Relaxed structures: Fd-3m Si(100) on P63mc ZnO(10-10)

6 cells of Si(100) on 5 of ZnO(10-10), with [001] along [0001]; the film is strained by −0.8% and −4.2% in the plane and +2.3% along its normal. The learned potential PET-MAD placed the film on the substrate, for up to three pairs of terminations. DFT then relaxed up to 6 Å on each side of the interface, with the rest of the substrate held and the rest of the film rigid, and the same atoms of each slab alone.

The interface (H12O80Si102Zn80), relaxed in r2SCAN+rVV10:
274
Lattice="0 5.2019 0 -16.1602 0 0 0 0 60.48" pbc="T T F"
O -14.547 3.217 7.316
O -11.315 3.217 7.316
O -8.083 3.217 7.316
O -4.851 3.217 7.316
O -1.619 3.217 7.316
Zn -14.551 5.027 7.64
Zn -11.319 5.027 7.64
Zn -8.087 5.027 7.64
Zn -4.855 5.027 7.64
Zn -1.623 5.027 7.64
Zn -12.931 2.608 8.118
Zn -9.699 2.608 8.118
Zn -6.467 2.608 8.118
Zn -3.235 2.608 8.118
Zn -0.003 2.608 8.118
O -12.935 0.644 8.244
O -9.703 0.644 8.244
O -6.471 0.644 8.244
O -3.239 0.644 8.244
O -0.007 0.644 8.244
O -12.929 3.235 10.074
O -9.697 3.235 10.074
O -6.465 3.235 10.074
O -3.233 3.235 10.074
O -0.001 3.235 10.074
Zn -12.93 5.194 10.147
Zn -9.698 5.194 10.147
Zn -6.465 5.194 10.147
Zn -3.233 5.194 10.147
Zn -0.002 5.194 10.147
O -14.545 0.644 11.023
O -11.313 0.644 11.023
O -8.081 0.644 11.023
O -4.849 0.644 11.023
O -1.617 0.644 11.023
Zn -14.545 2.624 10.992
Zn -11.313 2.624 10.992
Zn -8.081 2.624 10.992
Zn -4.849 2.624 10.992
Zn -1.617 2.624 10.992
Zn -14.544 0.002 12.877
Zn -11.312 0.002 12.877
Zn -8.08 0.002 12.877
Zn -4.848 0.002 12.877
Zn -1.616 0.002 12.877
O -14.544 3.228 12.877
O -11.312 3.228 12.877
O -8.08 3.228 12.877
O -4.848 3.228 12.877
O -1.616 3.228 12.877
O -12.928 0.627 13.81
O -9.696 0.627 13.81
O -6.464 0.627 13.81
O -3.232 0.627 13.81
O 0 0.627 13.81
Zn -12.928 2.603 13.81
Zn -9.696 2.603 13.81
Zn -6.464 2.603 13.81
Zn -3.232 2.603 13.81
Zn 0 2.603 13.81
Zn -12.928 0.002 15.676
Zn -9.696 0.002 15.676
Zn -6.464 0.002 15.676
Zn -3.232 0.002 15.676
Zn 0 0.002 15.676
O -12.928 3.228 15.676
O -9.696 3.228 15.676
O -6.464 3.228 15.676
O -3.232 3.228 15.676
O 0 3.228 15.676
O -14.544 0.627 16.609
O -11.312 0.627 16.609
O -8.08 0.627 16.609
O -4.848 0.627 16.609
O -1.616 0.627 16.609
Zn -14.544 2.603 16.609
Zn -11.312 2.603 16.609
Zn -8.08 2.603 16.609
Zn -4.848 2.603 16.609
Zn -1.616 2.603 16.609
Zn -14.544 0.002 18.475
Zn -11.312 0.002 18.475
Zn -8.08 0.002 18.475
Zn -4.848 0.002 18.475
Zn -1.616 0.002 18.475
O -14.544 3.228 18.475
O -11.312 3.228 18.475
O -8.08 3.228 18.475
O -4.848 3.228 18.475
O -1.616 3.228 18.475
O -12.928 0.627 19.408
O -9.696 0.627 19.408
O -6.464 0.627 19.408
O -3.232 0.627 19.408
O 0 0.627 19.408
Zn -12.928 2.603 19.408
Zn -9.696 2.603 19.408
Zn -6.464 2.603 19.408
Zn -3.232 2.603 19.408
Zn 0 2.603 19.408
Zn -12.928 0.002 21.275
Zn -9.696 0.002 21.275
Zn -6.464 0.002 21.275
Zn -3.232 0.002 21.275
Zn 0 0.002 21.275
O -12.928 3.228 21.275
O -9.696 3.228 21.275
O -6.464 3.228 21.275
O -3.232 3.228 21.275
O 0 3.228 21.275
O -14.544 0.627 22.208
O -11.312 0.627 22.208
O -8.08 0.627 22.208
O -4.848 0.627 22.208
O -1.616 0.627 22.208
Zn -14.544 2.603 22.208
Zn -11.312 2.603 22.208
Zn -8.08 2.603 22.208
Zn -4.848 2.603 22.208
Zn -1.616 2.603 22.208
O -14.57 3.226 24.036
O -4.858 3.234 24.046
Zn -11.281 0.011 24.072
Zn -1.613 0.024 24.095
O -11.244 3.238 24.063
O -8.089 3.221 24.072
O -1.648 3.238 24.094
Zn -14.55 5.187 24.056
Zn -8.061 5.191 24.07
Zn -4.86 5.198 24.079
Zn -12.913 2.588 24.854
Zn -6.453 2.581 24.932
O -16.123 0.626 25.011
O -12.929 0.63 24.953
O -9.648 0.622 25.027
O -3.27 0.644 24.991
Zn -0.018 2.594 24.981
O -6.466 0.606 25.142
Zn -9.683 2.598 25.065
Zn -3.265 2.617 25.052
O -12.943 3.285 26.653
Zn -12.834 0.012 26.819
O -6.483 3.213 26.764
O -16.049 3.271 26.833
Zn -3.136 0.018 26.859
Zn -0.01 0.008 26.913
O -3.428 3.288 26.884
Zn -6.61 5.131 26.946
Zn -9.833 5.193 26.882
O -9.656 3.237 26.951
O -1.562 0.839 27.532
Zn -14.444 2.602 27.592
O -11.336 0.784 27.668
Zn -1.615 2.698 27.804
Zn -11.396 2.67 27.876
Zn -8.048 2.676 27.865
O -8.201 0.639 28.041
O -14.466 0.676 28.03
Zn -4.957 2.714 27.979
O -4.436 0.766 28.287
Si -8.446 0.108 29.691
Si -14.159 0.221 29.668
Si -12.402 3.715 29.739
Si -1.835 3.907 29.744
Si -3.642 0.377 29.757
Si -6.793 3.517 29.845
Si -10.532 4.641 30.84
Si -16.058 4.633 30.899
Si -13.324 1.998 31.029
Si -2.599 2.089 31.017
Si -7.883 1.913 31.122
Si -5.21 4.622 31.177
Si -11.864 0.735 32.353
Si -1.154 0.793 32.354
Si -14.758 3.279 32.368
Si -9.346 3.265 32.358
Si -6.543 0.711 32.547
Si -3.914 3.255 32.507
Si -13.315 4.611 33.713
Si -16.032 2.029 33.836
Si -10.641 2.023 33.83
Si -7.977 4.571 33.784
Si -2.519 4.651 33.763
Si -5.245 2.023 33.899
Si -14.677 0.717 35.191
Si -9.29 0.717 35.191
Si -3.903 0.717 35.191
Si -11.983 3.318 35.191
Si -6.597 3.318 35.191
Si -1.21 3.318 35.191
Si -13.33 2.018 36.58
Si -7.943 2.018 36.58
Si -2.557 2.018 36.58
Si -16.023 4.619 36.58
Si -10.637 4.619 36.58
Si -5.25 4.619 36.58
Si -11.983 0.717 37.969
Si -6.597 0.717 37.969
Si -1.21 0.717 37.969
Si -14.677 3.318 37.969
Si -9.29 3.318 37.969
Si -3.903 3.318 37.969
Si -16.023 2.018 39.358
Si -10.637 2.018 39.358
Si -5.25 2.018 39.358
Si -13.33 4.619 39.358
Si -7.943 4.619 39.358
Si -2.557 4.619 39.358
Si -14.677 0.717 40.746
Si -9.29 0.717 40.746
Si -3.903 0.717 40.746
Si -11.983 3.318 40.746
Si -6.597 3.318 40.746
Si -1.21 3.318 40.746
Si -13.33 2.018 42.135
Si -7.943 2.018 42.135
Si -2.557 2.018 42.135
Si -16.023 4.619 42.135
Si -10.637 4.619 42.135
Si -5.25 4.619 42.135
Si -11.983 0.717 43.524
Si -6.597 0.717 43.524
Si -1.21 0.717 43.524
Si -14.677 3.318 43.524
Si -9.29 3.318 43.524
Si -3.903 3.318 43.524
Si -16.023 2.018 44.913
Si -10.637 2.018 44.913
Si -5.25 2.018 44.913
Si -13.33 4.619 44.913
Si -7.943 4.619 44.913
Si -2.557 4.619 44.913
Si -14.677 0.717 46.302
Si -9.29 0.717 46.302
Si -3.903 0.717 46.302
Si -11.983 3.318 46.302
Si -6.597 3.318 46.302
Si -1.21 3.318 46.302
Si -13.33 2.018 47.685
Si -7.943 2.018 47.685
Si -2.557 2.018 47.685
Si -16.023 4.619 47.685
Si -10.637 4.619 47.685
Si -5.25 4.619 47.685
Si -12.001 0.699 49.07
Si -6.614 0.699 49.07
Si -1.228 0.699 49.07
Si -14.694 3.3 49.07
Si -9.308 3.3 49.07
Si -3.921 3.3 49.07
Si -16.049 2.004 50.452
Si -10.662 2.004 50.452
Si -5.275 2.004 50.452
Si -13.355 4.605 50.452
Si -7.969 4.605 50.452
Si -2.582 4.605 50.452
Si -14.473 0.94 51.773
Si -9.086 0.94 51.773
Si -3.699 0.94 51.773
Si -11.779 3.541 51.773
Si -6.393 3.541 51.773
Si -1.006 3.541 51.773
H -13.458 2.005 51.97
H -8.071 2.005 51.97
H -2.684 2.005 51.97
H -16.151 4.606 51.97
H -10.764 4.606 51.97
H -5.378 4.606 51.97
H -14.815 0.544 53.162
H -9.428 0.544 53.162
H -4.042 0.544 53.162
H -12.122 3.145 53.162
H -6.735 3.145 53.162
H -1.348 3.145 53.162

The strained slab of Fd-3m Si(100) alone (H12Si102), relaxed in r2SCAN+rVV10:
114
Lattice="0 5.2019 0 -16.1602 0 0 0 0 38.4" pbc="T T F"
Si -12.405 3.613 7.394
Si -7.017 3.607 7.394
Si -1.631 3.61 7.395
Si -14.005 5.149 8.112
Si -8.617 5.144 8.111
Si -3.232 5.146 8.111
Si -16.122 4.508 8.827
Si -10.735 4.507 8.828
Si -5.348 4.504 8.827
Si -13.277 2.015 8.902
Si -7.89 2.01 8.901
Si -2.504 2.012 8.901
Si -11.872 0.743 10.289
Si -6.484 0.74 10.289
Si -1.099 0.742 10.29
Si -14.712 3.242 10.272
Si -9.324 3.239 10.271
Si -3.938 3.239 10.272
Si -13.302 4.603 11.618
Si -7.916 4.603 11.618
Si -2.53 4.602 11.618
Si -15.997 2.006 11.744
Si -10.61 2.006 11.743
Si -5.224 2.005 11.744
Si -14.656 0.696 13.066
Si -9.269 0.696 13.066
Si -3.883 0.696 13.066
Si -11.963 3.297 13.066
Si -6.576 3.297 13.066
Si -1.189 3.297 13.066
Si -13.309 1.996 14.455
Si -7.923 1.996 14.455
Si -2.536 1.996 14.455
Si -16.003 4.597 14.455
Si -10.616 4.597 14.455
Si -5.229 4.597 14.455
Si -11.963 0.696 15.844
Si -6.576 0.696 15.844
Si -1.189 0.696 15.844
Si -14.656 3.297 15.844
Si -9.269 3.297 15.844
Si -3.883 3.297 15.844
Si -16.003 1.996 17.233
Si -10.616 1.996 17.233
Si -5.229 1.996 17.233
Si -13.309 4.597 17.233
Si -7.923 4.597 17.233
Si -2.536 4.597 17.233
Si -14.656 0.696 18.622
Si -9.269 0.696 18.622
Si -3.883 0.696 18.622
Si -11.963 3.297 18.622
Si -6.576 3.297 18.622
Si -1.189 3.297 18.622
Si -13.309 1.996 20.011
Si -7.923 1.996 20.011
Si -2.536 1.996 20.011
Si -16.003 4.597 20.011
Si -10.616 4.597 20.011
Si -5.229 4.597 20.011
Si -11.963 0.696 21.4
Si -6.576 0.696 21.4
Si -1.189 0.696 21.4
Si -14.656 3.297 21.4
Si -9.269 3.297 21.4
Si -3.883 3.297 21.4
Si -16.003 1.996 22.789
Si -10.616 1.996 22.789
Si -5.229 1.996 22.789
Si -13.309 4.597 22.789
Si -7.923 4.597 22.789
Si -2.536 4.597 22.789
Si -14.656 0.696 24.177
Si -9.269 0.696 24.177
Si -3.883 0.696 24.177
Si -11.963 3.297 24.177
Si -6.576 3.297 24.177
Si -1.189 3.297 24.177
Si -13.309 1.997 25.56
Si -7.923 1.997 25.56
Si -2.536 1.997 25.56
Si -16.003 4.598 25.56
Si -10.616 4.598 25.56
Si -5.229 4.598 25.56
Si -11.98 0.678 26.946
Si -6.594 0.678 26.946
Si -1.207 0.678 26.946
Si -14.674 3.279 26.946
Si -9.287 3.279 26.946
Si -3.9 3.279 26.946
Si -16.028 1.983 28.328
Si -10.641 1.983 28.328
Si -5.255 1.983 28.328
Si -13.335 4.584 28.328
Si -7.948 4.584 28.328
Si -2.561 4.584 28.328
Si -14.452 0.919 29.649
Si -9.065 0.919 29.649
Si -3.679 0.919 29.649
Si -11.759 3.52 29.649
Si -6.372 3.52 29.649
Si -0.985 3.52 29.649
H -13.437 1.984 29.846
H -8.05 1.984 29.846
H -2.663 1.984 29.846
H -16.13 4.585 29.846
H -10.744 4.585 29.846
H -5.357 4.585 29.846
H -14.794 0.523 31.037
H -9.408 0.523 31.037
H -4.021 0.523 31.037
H -12.101 3.124 31.037
H -6.714 3.124 31.037
H -1.328 3.124 31.037
